Relaxed structures from a DFT study of interstitial Ru in YAl3N4 (Cm)

They can include metastable forms and reference structures, such as a clean host or a free molecule. Learned potentials proposed many of the starting structures, and made any amorphous part.

A periodic cell (Al27N36RuY9, charge -2), relaxed in r2SCAN:
73
Lattice="0 -9.8123 0 9.1326 0 5.0285 -8.6343 -4.9061 5.0669" pbc="T T T"
N -0.185 -8.255 1.305
N -0.045 -4.872 1.362
N -0.039 -1.748 1.427
Al 1.718 -4.97 2.034
Al 1.549 -8.328 2.065
Ru 3.746 -7.508 2.086
Al 1.716 -1.676 2.064
Al -1.475 -1.695 2.545
Al -1.455 -8.224 2.593
Al -1.429 -4.893 2.554
N 4.817 -1.542 3.435
N -1.305 -6.548 3.504
N -1.379 -9.881 3.566
N 5.024 -4.672 3.596
N -1.364 -3.297 3.588
N 5.095 -8.098 3.725
N -4.729 -9.86 3.909
N 1.038 -8.244 3.934
N -4.684 -6.551 3.923
N 1.206 -4.941 3.909
N -4.761 -3.312 3.862
N 7.25 -6.427 4.029
N 1.224 -1.652 3.954
Al -5.662 -11.489 4.345
Al -5.53 -8.193 4.433
Al -5.653 -4.941 4.395
Al 0.28 -9.855 4.518
Al 0.317 -6.57 4.475
Al 0.322 -3.303 4.485
Al 6.409 -1.605 4.525
Al 6.507 -4.712 4.705
Y 3.149 -8.188 4.767
Al 6.57 -8.199 4.765
Y 3.248 -4.987 4.824
Y 3.215 -1.649 4.959
Y -8.51 -11.461 5.116
Y -8.522 -8.187 5.063
Y -2.786 -6.479 5.088
Y -8.512 -5.022 5.107
Y -2.929 -13.008 5.249
Y -2.874 -9.866 5.183
N -6.41 -11.453 6.102
N 3.372 -9.778 6.245
N 3.361 -6.596 6.234
N -6.353 -5.037 6.178
N 3.37 -3.35 6.218
N -2.527 -8.145 6.388
N -2.345 -4.885 6.407
N -2.162 -11.391 6.464
N 0.202 -9.738 6.502
N 0.146 -6.568 6.478
N 0.227 -3.31 6.465
N 5.963 -1.651 6.506
N -5.847 -8.221 6.554
N 6.007 -8.196 6.637
N 6.013 -4.903 6.581
Al -0.483 -11.434 7.147
Al 5.011 -9.813 7.104
Al -0.808 -8.156 7.127
Al 5.01 -6.57 7.097
Al 5.001 -3.307 7.098
Al -0.675 -4.902 7.152
Al 1.929 -9.764 7.39
Al 1.904 -6.577 7.374
Al 1.924 -3.338 7.359
Al -3.948 -8.099 7.565
Al -3.56 -14.544 7.75
Al -3.06 -11.285 8.055
N 1.867 -11.465 8.244
N 1.933 -4.951 8.315
N 2.042 -8.173 8.415
N -1.279 -8.064 9.037
N -1.334 -4.909 9.044

A periodic cell (Al27N36RuY9, charge -3, atomic moments summing to 0.7 μB), relaxed in r2SCAN:
73
Lattice="0 -9.8123 0 9.1326 0 5.0285 -8.6343 -4.9061 5.0669" pbc="T T T"
N -0.33 -1.634 1.241
N -0.208 -8.114 1.341
N -0.265 -4.869 1.34
Al 1.601 -1.596 1.95
Al 1.588 -8.041 2.049
Al 1.562 -4.851 1.972
Ru 3.6 -9.343 2.25
Al -1.474 -8.118 2.648
Al -1.541 -4.848 2.647
Al -1.49 -11.435 2.656
N -1.381 -9.782 3.599
N 5.1 -8.218 3.607
N -1.469 -6.473 3.642
N 5.063 -4.924 3.625
N -1.427 -3.241 3.657
N 5.274 -1.735 3.738
N 1.092 -1.621 3.795
N -4.811 -12.977 3.858
N -4.748 -9.769 3.929
N 1.002 -8.07 3.903
N -4.81 -6.557 3.857
N 1.171 -4.863 3.854
N 7.248 -6.558 4.028
N 7.317 -9.798 4.064
Al -5.685 -11.376 4.392
Al 0.314 -9.769 4.411
Al -5.665 -8.162 4.384
Al -5.585 -4.861 4.391
Al 0.293 -3.23 4.443
Al 0.24 -6.466 4.484
Y 3.275 -1.465 4.55
Y 3.149 -8.139 4.703
Al 6.552 -8.206 4.835
Al 6.588 -4.922 4.847
Y 3.231 -4.819 4.83
Al 6.723 -1.645 4.929
Y -8.465 -14.657 5.074
Y -8.525 -11.406 5.08
Y -8.47 -8.174 5.058
Y -2.871 -9.814 5.199
Y -3.004 -13.181 5.328
Y -3.014 -6.455 5.29
N 3.399 -9.771 6.139
N 3.445 -6.485 6.139
N -6.516 -4.941 6.061
N 3.419 -3.115 6.094
N -6.401 -11.317 6.181
N -6.361 -8.15 6.223
N -2.282 -11.452 6.434
N 0.259 -9.801 6.39
N -2.264 -8.167 6.417
N 0.362 -6.564 6.43
N -1.956 -4.944 6.428
N 0.344 -3.188 6.393
N 5.948 -4.848 6.646
N 5.989 -11.394 6.703
N 5.99 -8.151 6.664
Al -0.527 -11.436 7.012
Al -0.502 -8.16 7.021
Al 4.978 -9.777 7.115
Al 5.003 -6.523 7.115
Al -0.282 -4.877 7.085
Al 4.97 -3.169 7.103
Al 1.97 -9.79 7.287
Al 2.05 -6.533 7.328
Al 2.035 -3.164 7.295
Al -2.858 -5.014 8.016
Al -3.018 -11.472 8.067
Al -2.924 -8.22 8.084
N 1.894 -4.845 8.179
N 1.911 -11.38 8.28
N 1.952 -8.171 8.257
N -1.271 -8.274 9.038

A periodic cell (Al54N72RuY18, charge -1, atomic moments summing to 0.8 μB), relaxed in r2SCAN:
145
Lattice="-6.4205 -3.2708 -10.0826 -5.9223 -11.4476 0.0128 -11.8446 6.5415 0.0256" pbc="T T T"
Y -18.306 -3.271 -10.018
Ru -20.928 -2.982 -9.428
N -12.19 -13.047 -8.752
N -18.091 -8.161 -8.777
N -12.133 -3.34 -8.78
N -12.16 -0.026 -8.794
N -18.095 1.617 -8.789
N -12.308 -9.836 -8.654
N -12.127 -6.657 -8.726
N -9.493 -4.994 -8.657
N -18.059 -4.922 -8.685
N -9.502 -1.659 -8.661
N -18.038 -1.625 -8.674
N -15.459 -9.819 -8.618
N -21.366 -8.124 -8.596
N -15.393 -6.556 -8.623
N -15.394 -3.281 -8.618
N -15.403 0.015 -8.609
Al -16.389 -8.168 -8.015
Al -16.35 -4.915 -7.983
N -21.449 -4.839 -7.98
Al -10.43 -3.326 -8.03
Al -16.344 -1.633 -7.984
Al -10.466 -0.022 -8.034
Al -16.398 1.642 -8.028
Al -10.535 -13.051 -7.911
N -9.583 -8.315 -7.79
Al -10.487 -6.628 -7.844
Al -19.562 -8.153 -7.651
Al -7.726 -4.94 -7.673
Al -13.624 -3.307 -7.676
Al -7.761 -1.629 -7.653
Al -13.635 -0.005 -7.679
Al -10.763 -9.867 -7.644
Al -13.762 -9.819 -7.572
Al -13.635 -6.591 -7.633
Al -19.544 -4.865 -7.54
Al -19.491 -1.702 -7.475
N -7.546 -6.521 -6.656
N -13.487 -4.921 -6.681
N -7.642 -3.298 -6.717
N -13.487 -1.661 -6.726
N -13.516 1.636 -6.721
N -13.637 -11.488 -6.586
N -13.589 -8.163 -6.568
N -19.385 -6.564 -6.636
N -19.286 -3.31 -6.499
N -16.949 -8.181 -6.169
N -10.988 -3.292 -6.157
N -11.058 -0.008 -6.188
N -16.96 1.659 -6.161
N -16.858 -4.929 -6.106
N -5.226 -1.652 -6.085
N -16.893 -1.627 -6.102
N -11.073 -6.528 -6.003
N -11.278 -9.84 -5.856
Al -6.05 -3.284 -5.657
Al -11.889 -1.665 -5.695
Al -11.917 1.647 -5.704
Al -17.803 -6.532 -5.63
Al -11.901 -4.897 -5.601
Al -17.809 0.008 -5.637
Al -12.054 -11.492 -5.48
Al -12.004 -8.148 -5.47
Al -17.742 -3.293 -5.537
Y -9.155 -9.759 -5.166
Y -9.054 -6.555 -5.051
Y -20.98 -6.427 -5.146
Y -14.954 -1.663 -5.101
Y -15.02 1.705 -5.132
Y -15.096 -8.167 -4.985
Y -14.948 -4.949 -5.045
Y -9.068 -3.27 -5.035
Y -9.204 0.013 -5
N -8.989 -11.381 -3.753
N -14.854 0.032 -3.841
N -14.887 3.382 -3.817
N -8.956 -8.205 -3.706
N -6.349 -6.554 -3.687
N -8.944 -4.912 -3.686
N -14.866 -3.293 -3.725
N -6.381 -3.232 -3.663
N -12.188 -1.653 -3.667
N -8.989 -1.632 -3.683
N -12.184 1.682 -3.687
N -8.978 1.65 -3.659
N -18.097 -6.491 -3.611
N -14.89 -6.539 -3.634
N -12.211 -4.904 -3.558
N -18.116 -3.29 -3.561
N -12.244 -8.146 -3.466
N -6.351 -0.005 -3.499
Al -13.092 0.018 -3.162
Al -13.151 3.372 -3.107
Al -7.244 -8.202 -2.975
Al -19.129 -4.879 -2.983
Al -7.227 -4.9 -2.951
Al -13.153 -3.29 -3.003
Al -13.198 -6.531 -2.894
Al -7.301 -1.618 -2.93
Al -7.288 1.652 -2.913
Al -4.608 -3.166 -2.804
Al -16.445 0.002 -2.827
Al -16.386 -3.298 -2.656
Al -10.427 -8.168 -2.583
Al -10.422 -4.914 -2.585
Al -10.448 -1.642 -2.568
Al -4.533 0.038 -2.627
Al -10.455 1.651 -2.553
Al -16.379 -6.516 -2.546
N -4.523 -4.855 -2.007
N -16.29 -1.602 -1.824
N -4.441 -1.625 -1.676
N -10.304 -9.793 -1.598
N -10.248 -6.536 -1.595
N -16.252 -4.868 -1.579
N -10.3 -3.287 -1.585
N -10.358 -0.001 -1.591
N -10.372 3.291 -1.557
N -13.665 0.056 -1.405
Al -14.652 1.692 -1.285
N -13.755 3.335 -1.293
N -13.748 -3.231 -1.153
N -7.729 -8.183 -1.075
N -7.687 -4.908 -1.052
N -7.825 -1.639 -1.065
N -1.917 -0.007 -1.145
N -7.858 1.648 -1.056
N -13.76 -6.505 -1.033
Al -14.603 -1.55 -1.039
Al -2.814 -1.641 -0.681
Al -8.686 -9.799 -0.585
Al -8.628 -6.535 -0.557
Al -14.646 -4.861 -0.554
Al -8.668 -3.301 -0.552
Al -8.733 -0.006 -0.557
Al -8.737 3.29 -0.537
Y -5.926 -11.43 -0.015
Y -5.746 -8.135 -0.017
Y -11.781 -6.546 -0.018
Y -5.634 -5 -0.024
Y -11.837 -3.231 -0.002
Y -5.877 -1.73 -0.001
Y -5.897 1.588 -0.023
Y -11.943 3.214 0.007

A periodic cell (Al27N36RuY9, charge -1, atomic moments summing to 0.9 μB), relaxed in r2SCAN:
73
Lattice="0 -9.8123 0 9.1326 0 5.0285 -8.6343 -4.9061 5.0669" pbc="T T T"
Y -0.167 -6.469 0.114
Y -0.167 -3.408 0.114
N 0.164 -8.182 1.319
N 0.799 -4.939 1.273
N 0.161 -1.692 1.32
Al 1.879 -8.205 2.068
Al 2.451 -4.94 2.055
Al 1.875 -1.665 2.067
Ru -2.371 -4.914 2.333
Al -1.298 -8.193 2.458
Al -1.304 -1.686 2.455
Al -0.111 -4.938 2.81
N 4.508 -4.934 3.123
N -1.211 -9.845 3.436
N 4.733 -8.244 3.4
N 4.731 -1.628 3.399
N -0.963 -6.565 3.457
N -0.97 -3.312 3.461
N -4.8 -13.081 3.948
N -4.794 -6.597 3.948
N -4.712 -9.837 3.996
N 1.331 -8.249 3.97
N 1.309 -4.939 4.026
N 1.328 -1.629 3.969
Al 6.166 -4.936 4.215
Al 6.31 -8.216 4.426
Al 6.308 -1.654 4.427
Al -5.623 -11.481 4.515
Al 0.405 -9.844 4.485
Al -5.623 -8.197 4.515
Al -5.589 -4.933 4.471
Al 0.509 -6.665 4.653
Al 0.503 -3.212 4.652
Y -2.736 -6.513 4.814
Y -2.742 -3.354 4.82
Y 3.248 -11.421 5.03
Y -2.753 -9.84 5.047
Y 3.249 -8.258 5.028
Y 9.117 -0.029 5.026
Y 3.306 -4.938 5.099
N 5.408 -4.942 5.94
N -2.521 -11.555 6.263
N -2.521 -8.122 6.264
N -2.598 -4.936 6.281
N 3.199 -6.653 6.376
N 3.193 -3.217 6.376
N -5.667 -11.61 6.499
N 0.077 -9.84 6.497
N 3.296 -9.84 6.453
N 6 -8.233 6.492
N -5.673 -8.077 6.5
N -5.841 -4.936 6.518
N 5.991 -1.631 6.491
N 0.095 -6.568 6.56
N 0.095 -3.302 6.559
Al -0.874 -11.499 7.095
Al -0.876 -8.181 7.095
Al 4.934 -6.607 7.106
Al -0.913 -4.935 7.098
Al 4.926 -3.253 7.106
Al 5.018 -9.838 7.155
Al -3.968 -11.595 7.401
Al -3.971 -8.085 7.397
Al -4.045 -4.936 7.435
Al 1.804 -13.085 7.562
Al 1.801 -9.838 7.553
Al 1.807 -6.594 7.557
N 1.939 -4.935 8.487
N 1.844 -11.464 8.575
N 1.847 -8.211 8.576
N -1.524 -11.463 8.908
N -1.524 -8.222 8.912
N -1.43 -4.935 8.975

A periodic cell (Al27N36RuY9, charge -1, atomic moments summing to 0.9 μB), relaxed in r2SCAN:
73
Lattice="0 -9.8123 0 9.1326 0 5.0285 -8.6343 -4.9061 5.0669" pbc="T T T"
N -0.047 -4.848 1.34
N -0.007 -8.274 1.371
N 0.095 -1.655 1.435
Ru 3.507 -7.294 1.978
Al 1.717 -4.882 2.037
Al 1.809 -1.702 2.15
Al 1.558 -8.47 2.29
Al -1.422 -8.221 2.535
Al -1.416 -4.897 2.536
Al -1.412 -1.671 2.521
N 4.745 -1.6 3.446
N -1.348 -9.861 3.543
N 4.955 -8.21 3.504
N -1.26 -6.563 3.467
N -1.33 -3.284 3.545
N 5.005 -4.739 3.58
N -4.673 -9.799 3.83
N -4.653 -6.544 3.934
N 1.193 -4.932 3.919
N -4.711 -3.267 3.876
N 7.218 -6.516 4.007
N 1.222 -1.673 4.016
N 1.066 -8.286 4.087
Al -5.627 -11.408 4.215
Al -5.521 -8.189 4.425
Al -5.543 -4.912 4.447
Al 0.333 -6.57 4.5
Al 0.322 -3.319 4.508
Al 6.36 -1.62 4.485
Al 0.267 -9.889 4.594
Al 6.454 -8.249 4.615
Al 6.496 -4.765 4.681
Y 3.182 -8.149 4.832
Y 3.236 -4.983 4.829
Y 3.198 -1.658 5.031
Y -8.467 -11.469 5.14
Y -2.869 -9.869 5.147
Y -8.532 -8.139 5.073
Y -2.743 -6.542 5.055
Y -8.571 -4.983 5.071
Y -2.859 -13.012 5.198
N -6.304 -11.102 5.916
N 3.374 -9.759 6.259
N 3.354 -6.56 6.276
N 3.364 -3.377 6.265
N -2.182 -11.403 6.434
N -2.54 -8.178 6.399
N -2.522 -4.922 6.397
N 6.03 -8.181 6.538
N 0.105 -6.545 6.517
N -5.886 -5.018 6.533
N 0.17 -3.362 6.503
N 5.995 -1.65 6.481
N 0.167 -9.762 6.552
N -5.825 -8.181 6.578
N 6.022 -4.908 6.573
Al 5.049 -9.791 7.056
Al 5.028 -6.55 7.093
Al -0.828 -4.921 7.145
Al 5.027 -3.309 7.095
Al -0.521 -11.462 7.18
Al -0.83 -8.172 7.153
Al 1.911 -9.751 7.392
Al 1.896 -6.555 7.422
Al 1.902 -3.366 7.389
Al -3.979 -4.888 7.523
Al -3.977 -8.144 7.558
Al -3.118 -11.332 7.991
N 1.862 -11.47 8.219
N 2.031 -8.168 8.434
N 2.008 -4.944 8.443
N -1.346 -4.93 9.043
N -1.3 -8.088 9.051

A periodic cell (Al27N36RuY9, charge +2, atomic moments summing to 1.8 μB), relaxed in r2SCAN:
73
Lattice="0 -9.8123 0 9.1326 0 5.0285 -8.6343 -4.9061 5.0669" pbc="T T T"
N 0.158 -8.153 1.23
N 0.156 -4.963 1.229
N 0.235 -1.652 1.283
N 2.773 -6.557 1.595
Al 1.809 -8.181 2.083
Al 1.808 -4.934 2.082
Al 1.876 -1.65 2.158
Al -1.326 -8.137 2.334
Al -1.327 -4.975 2.335
Al -1.254 -1.65 2.343
Al 4.463 -6.556 2.564
N -1.306 -9.801 3.241
N -1.307 -3.311 3.241
N 4.754 -1.652 3.323
N -1.174 -6.557 3.367
N 4.64 -8.21 3.494
N 4.638 -4.903 3.494
N 1.245 -8.204 3.917
N 1.245 -4.907 3.916
N -4.628 -9.784 4.029
N -4.483 -6.557 3.993
N -4.629 -3.329 4.03
N 1.192 -1.65 3.955
Al 0.27 -9.78 4.273
Al 0.269 -3.332 4.273
Al 6.417 -1.649 4.34
Al 6.288 -8.197 4.425
Al 0.418 -6.555 4.423
Al 6.286 -4.912 4.425
Al -5.389 -8.047 4.68
Al -5.388 -5.066 4.681
Al -5.291 -11.462 4.856
Y -2.609 -9.779 5.036
Y -2.609 -3.334 5.037
Y 3.137 -8.333 5.087
Y -2.566 -6.554 5.065
Y 3.136 -4.778 5.088
Ru 3.983 -1.65 5.101
Y 1.534 -11.464 6.219
N -0.279 -9.897 6.227
N -0.28 -3.21 6.227
N -2.933 -11.462 6.29
N 3.373 -6.556 6.296
N 3.533 -10.036 6.44
N -2.649 -8.184 6.41
N 6.05 -8.16 6.433
N 6.049 -4.951 6.433
N -2.647 -4.929 6.412
N 3.534 -3.076 6.441
N 6.18 -1.65 6.436
N 0.11 -6.555 6.504
N -5.83 -8.191 6.573
N -5.829 -4.924 6.574
Al -1.229 -11.46 7.042
Al 5.348 -9.838 7.062
Al -0.903 -8.229 7.087
Al 5.074 -6.556 7.081
Al -0.901 -4.88 7.088
Al 5.349 -3.274 7.064
Al -4.11 -14.696 7.516
Al -4.111 -8.229 7.514
Al 1.954 -6.556 7.475
Al 2.878 -9.78 8.105
Al 2.877 -3.33 8.106
N 2.218 -8.136 8.537
N 2.219 -4.976 8.538
N 2.268 -11.461 8.645
N -1.526 -11.459 8.902
N -1.379 -8.224 8.96
N -1.378 -4.885 8.96
Y 0.47 -11.465 9.929
Y 0.575 -8.192 10.025
Y 0.574 -4.923 10.026

A periodic cell (Al27N36RuY9, charge +5, net moment 1 μB), relaxed in HSE06:
73
Lattice="0 -9.8123 0 9.1326 0 5.0285 -8.6343 -4.9061 5.0669" pbc="T T T"
N 0.156 -8.149 1.198
N 0.156 -4.966 1.197
N 0.224 -1.651 1.278
N 2.76 -6.556 1.573
Al 1.793 -8.171 2.065
Al 1.793 -4.941 2.064
Al 1.879 -1.65 2.144
Al -3.662 -9.745 2.15
Al -3.665 -3.367 2.152
Al -1.31 -8.103 2.31
Al -1.31 -5.011 2.31
Al -1.243 -1.651 2.32
Al 4.417 -6.556 2.588
N -1.399 -9.824 3.186
N -1.397 -3.29 3.188
N -1.195 -6.557 3.38
N 4.612 -8.205 3.539
N 4.612 -4.906 3.538
N 4.654 -1.652 3.551
N 1.211 -8.208 3.893
N 1.213 -4.903 3.893
N -4.584 -9.781 3.991
N -4.477 -6.555 3.987
N -4.584 -3.33 3.992
N 1.294 -1.649 4.014
Al 0.245 -9.774 4.224
Al 0.246 -3.337 4.224
Al 6.556 -1.649 4.282
Al 0.39 -6.555 4.41
Al 6.281 -8.187 4.453
Al 6.282 -4.922 4.452
Al -5.376 -8.034 4.675
Al -5.376 -5.077 4.676
Al -5.214 -11.461 4.865
Y -2.594 -9.753 5.086
Y 3.082 -8.304 5.083
Y -2.583 -6.556 5.077
Y 3.085 -4.807 5.083
Y -2.593 -3.359 5.087
Ru 4.164 -1.652 5.301
N -0.33 -9.914 6.196
N -0.331 -3.195 6.195
N -3.018 -11.463 6.272
Y 1.34 -11.463 6.286
N 3.376 -6.556 6.283
N 5.97 -1.65 6.311
N 3.623 -10.045 6.362
N 6.072 -8.131 6.435
N 6.071 -4.978 6.436
N 3.619 -3.067 6.366
N -2.674 -8.15 6.471
N 0.108 -6.555 6.505
N -2.675 -4.964 6.473
N -5.824 -8.179 6.579
N -5.824 -4.933 6.58
Al -1.345 -11.46 7.074
Al -0.898 -8.214 7.085
Al 5.078 -6.556 7.076
Al -0.898 -4.896 7.086
Al -4.138 -14.641 7.536
Al -4.137 -8.283 7.534
Al 1.969 -6.557 7.472
Al 2.932 -9.79 8.075
Al 2.931 -3.323 8.078
N 2.294 -11.462 8.544
N 2.246 -8.165 8.501
N 2.246 -4.949 8.503
N -1.522 -11.46 8.917
N -1.358 -8.228 8.962
N -1.359 -4.88 8.963
Y 0.509 -11.464 9.897
Y 0.616 -8.203 10.005
Y 0.614 -4.911 10.006

A periodic cell (Al27N36RuY9, charge +4), relaxed in HSE06:
73
Lattice="0 -9.8123 0 9.1326 0 5.0285 -8.6343 -4.9061 5.0669" pbc="T T T"
N 0.16 -8.148 1.2
N 0.159 -4.967 1.2
N 0.219 -1.651 1.306
N 2.768 -6.556 1.571
Al 1.802 -8.175 2.062
Al 1.802 -4.936 2.061
Al 1.887 -1.649 2.151
Al -1.307 -8.116 2.318
Al -1.307 -4.998 2.318
Al -1.29 -1.651 2.309
Al 4.438 -6.557 2.574
N -1.364 -9.826 3.204
N -1.362 -3.288 3.204
N -1.19 -6.557 3.377
N 4.62 -8.211 3.526
N 4.62 -4.901 3.525
N 4.701 -1.652 3.503
N 1.22 -8.206 3.892
N 1.221 -4.904 3.892
N -4.601 -9.777 3.995
N -4.476 -6.555 3.993
N -4.602 -3.335 3.996
N 1.345 -1.648 4.026
Al 0.261 -9.781 4.238
Al 0.262 -3.329 4.237
Al 6.477 -1.649 4.264
Al 6.288 -8.193 4.441
Al 0.395 -6.555 4.408
Al 6.288 -4.917 4.441
Al -5.381 -8.034 4.684
Al -5.381 -5.077 4.685
Al -5.242 -11.462 4.848
Y -2.6 -9.761 5.069
Y 3.093 -8.297 5.076
Y -2.577 -6.556 5.075
Y 3.096 -4.813 5.075
Y -2.6 -3.352 5.069
Ru 4.072 -1.652 5.292
N -0.309 -9.917 6.2
N -0.31 -3.193 6.2
N -2.986 -11.463 6.274
Y 1.405 -11.463 6.289
N 3.38 -6.556 6.295
N 5.959 -1.65 6.329
N 3.597 -10.007 6.378
N 6.078 -8.135 6.438
N 6.078 -4.976 6.437
N 3.595 -3.106 6.382
N -2.665 -8.159 6.453
N 0.112 -6.555 6.499
N -2.664 -4.955 6.456
N -5.824 -8.18 6.579
N -5.824 -4.931 6.58
Al -1.307 -11.461 7.06
Al 5.409 -9.754 7.135
Al -0.896 -8.222 7.088
Al 5.086 -6.556 7.08
Al -0.896 -4.889 7.088
Al 5.408 -3.359 7.136
Al -4.125 -14.685 7.547
Al -4.125 -8.24 7.545
Al 1.966 -6.557 7.48
Al 2.908 -9.773 8.078
Al 2.908 -3.34 8.08
N 2.231 -8.15 8.526
N 2.232 -4.964 8.528
N 2.294 -11.462 8.564
N -1.519 -11.46 8.909
N -1.358 -8.227 8.962
N -1.36 -4.882 8.962
Y 0.502 -11.463 9.9
Y 0.6 -8.192 10.02
Y 0.597 -4.922 10.02

A periodic cell (Al27N36RuY9, charge +3, net moment 1 μB), relaxed in HSE06:
73
Lattice="0 -9.8123 0 9.1326 0 5.0285 -8.6343 -4.9061 5.0669" pbc="T T T"
N 0.16 -8.157 1.222
N 0.159 -4.958 1.222
N 0.236 -1.651 1.318
N 2.774 -6.556 1.589
Al 1.81 -8.178 2.076
Al 1.81 -4.934 2.076
Al 1.91 -1.65 2.148
Al -1.316 -8.145 2.335
Al -1.316 -4.97 2.336
Al -1.304 -1.651 2.296
Al 4.454 -6.557 2.571
N -1.297 -9.838 3.229
N -1.298 -3.276 3.228
N -1.186 -6.558 3.369
N 4.751 -1.651 3.406
N 4.631 -8.214 3.512
N 4.631 -4.898 3.511
N 1.244 -8.202 3.909
N 1.245 -4.909 3.909
N -4.618 -9.784 4.002
N -4.469 -6.556 3.996
N -4.618 -3.328 4.004
N 1.426 -1.649 4.032
Al 0.301 -9.787 4.262
Al 0.3 -3.324 4.261
Al 6.455 -1.649 4.27
Al 6.288 -8.202 4.426
Al 0.41 -6.555 4.413
Al 6.289 -4.907 4.426
Al -5.377 -8.037 4.685
Al -5.376 -5.075 4.687
Al -5.27 -11.462 4.857
Y -2.6 -9.777 5.035
Y -2.6 -3.336 5.036
Y 3.121 -8.317 5.088
Y -2.567 -6.555 5.073
Y 3.123 -4.795 5.088
Ru 3.953 -1.651 5.149
N -0.285 -9.925 6.207
N -0.287 -3.182 6.206
N -2.972 -11.463 6.268
Y 1.482 -11.463 6.305
N 3.377 -6.557 6.304
N 6.008 -1.649 6.308
N 3.482 -10.033 6.425
N -2.647 -8.181 6.418
N 6.055 -8.164 6.438
N -2.647 -4.932 6.42
N 6.054 -4.947 6.438
N 3.483 -3.079 6.427
N 0.11 -6.555 6.499
N -5.815 -8.188 6.575
N -5.815 -4.925 6.576
Al -1.289 -11.46 7.045
Al 5.302 -9.803 7.059
Al -0.891 -8.237 7.075
Al 5.08 -6.556 7.085
Al -0.891 -4.872 7.074
Al 5.302 -3.309 7.061
Al -4.104 -14.691 7.527
Al -4.103 -8.234 7.525
Al 1.964 -6.557 7.488
Al 2.87 -9.777 8.114
Al 2.871 -3.335 8.116
N 2.259 -11.462 8.645
N 2.223 -8.135 8.554
N 2.225 -4.978 8.555
N -1.525 -11.46 8.904
N -1.353 -4.881 8.95
N -1.353 -8.227 8.951
Y 0.47 -11.462 9.94
Y 0.591 -8.187 10.035
Y 0.591 -4.929 10.035

A periodic cell (Al27N36RuY9, charge +2), relaxed in HSE06:
73
Lattice="0 -9.8123 0 9.1326 0 5.0285 -8.6343 -4.9061 5.0669" pbc="T T T"
N 0.161 -8.169 1.239
N 0.159 -4.947 1.24
N 0.255 -1.65 1.329
N 2.775 -6.555 1.609
Al 1.818 -8.181 2.087
Al 1.817 -4.931 2.087
Al 1.934 -1.649 2.153
Al -1.32 -8.163 2.346
Al -1.321 -4.954 2.347
Al -1.299 -1.652 2.297
Al 4.468 -6.556 2.563
N -1.248 -9.845 3.244
N -1.249 -3.271 3.245
N 4.751 -1.65 3.315
N -1.175 -6.559 3.367
N 4.657 -8.201 3.485
N 4.656 -4.912 3.486
N 1.269 -8.204 3.925
N 1.268 -4.906 3.925
N -4.631 -9.786 4.018
N -4.467 -6.556 3.994
N -4.633 -3.325 4.019
N 1.501 -1.649 4.047
Al 0.33 -9.787 4.288
Al 0.33 -3.323 4.287
Al 6.414 -1.648 4.279
Al 6.294 -8.203 4.414
Al 0.435 -6.555 4.422
Al 6.294 -4.905 4.414
Al -5.376 -8.039 4.686
Al -5.375 -5.072 4.688
Al -5.28 -11.461 4.877
Y -2.6 -9.783 5.006
Y -2.602 -3.329 5.006
Ru 3.764 -1.65 4.978
Y 3.168 -8.373 5.087
Y -2.56 -6.557 5.071
Y 3.167 -4.74 5.09
N -0.286 -9.914 6.21
N -0.289 -3.194 6.21
N -2.957 -11.462 6.255
N 3.373 -6.558 6.283
N 6.059 -1.649 6.315
Y 1.48 -11.466 6.358
N -2.636 -8.197 6.395
N 6.036 -8.186 6.438
N -2.634 -4.915 6.396
N 6.036 -4.925 6.439
N 3.418 -10.068 6.468
N 0.115 -6.555 6.493
N 3.42 -3.045 6.468
N -5.811 -8.194 6.571
N -5.81 -4.918 6.572
Al -1.271 -11.459 7.033
Al 5.233 -9.851 7.006
Al 5.234 -3.26 7.007
Al -0.892 -8.233 7.071
Al 5.066 -6.556 7.08
Al -0.892 -4.877 7.072
Al -4.09 -14.69 7.517
Al -4.091 -8.236 7.516
Al 1.971 -6.557 7.481
Al 2.85 -9.783 8.144
Al 2.85 -3.329 8.143
N 2.217 -8.125 8.571
N 2.219 -4.988 8.572
N 2.24 -11.463 8.715
N -1.515 -11.459 8.898
N -1.359 -8.222 8.948
N -1.36 -4.885 8.947
Y 0.452 -11.464 9.973
Y 0.585 -8.178 10.041
Y 0.584 -4.936 10.04

A periodic cell (Al27N36RuY9, charge +1, net moment 1 μB), relaxed in HSE06:
73
Lattice="0 -9.8123 0 9.1326 0 5.0285 -8.6343 -4.9061 5.0669" pbc="T T T"
Y -0.003 -9.751 0.04
Y -0.002 -3.333 0.039
N 0.156 -1.636 1.305
N 0.312 -8.111 1.438
N 0.312 -4.971 1.437
Al 2.213 -8.169 1.708
Al 2.215 -4.914 1.705
Al 1.856 -1.636 2.073
Al -1.352 -1.638 2.429
Al -1.345 -8.209 2.487
Al -1.345 -4.879 2.487
Ru 0.826 -6.539 2.785
N -1.239 -9.838 3.42
N 4.684 -8.176 3.381
N 4.684 -4.913 3.382
N -1.239 -3.249 3.421
N 4.724 -1.638 3.426
N -1.238 -6.545 3.487
N -4.604 -3.305 3.849
N -4.603 -9.774 3.851
N -4.658 -6.539 3.865
N 7.184 -9.779 4.007
N 7.185 -6.54 3.957
N 7.184 -3.303 4.006
N 1.276 -1.634 3.954
Al -5.446 -11.447 4.244
N 0.989 -8.08 4.336
N 0.984 -5.002 4.34
Al -5.503 -8.165 4.363
Al -5.504 -4.915 4.364
Al 0.328 -9.814 4.538
Al 6.286 -8.164 4.472
Al 6.286 -4.918 4.473
Al 0.328 -3.266 4.539
Al 6.323 -1.635 4.484
Y 3.081 -8.139 4.934
Y 3.079 -4.943 4.932
Y -2.733 -9.816 5.042
Y -2.806 -6.544 5.039
Al 0.221 -6.542 5.04
Y -2.734 -3.271 5.041
Y 3.218 -1.636 5.029
N -5.513 -11.449 6.196
N 3.337 -9.757 6.312
N 3.316 -6.541 6.339
N 3.337 -3.327 6.312
N -2.482 -11.449 6.362
N -2.531 -8.17 6.374
N -5.711 -8.126 6.441
N -5.713 -4.956 6.443
N -2.532 -4.917 6.373
N 6.068 -8.159 6.474
N 6.069 -4.923 6.475
N 6.007 -1.635 6.462
N 0.088 -13.065 6.581
N 0.087 -9.83 6.578
N 0.031 -6.542 6.872
Al 5.064 -9.774 7.04
Al 5.048 -6.54 7.049
Al 5.063 -3.308 7.039
Al -0.833 -11.448 7.157
Al -0.889 -8.218 7.233
Al -0.889 -4.865 7.233
Al -3.923 -11.45 7.482
Al 1.867 -9.796 7.454
Al -3.972 -8.16 7.514
Al -3.973 -4.928 7.514
Al 1.867 -3.291 7.455
Al 1.89 -6.544 7.56
N 2.002 -11.448 8.431
N 1.975 -8.2 8.515
N 1.975 -4.888 8.516
Y 0.504 -11.448 10.035
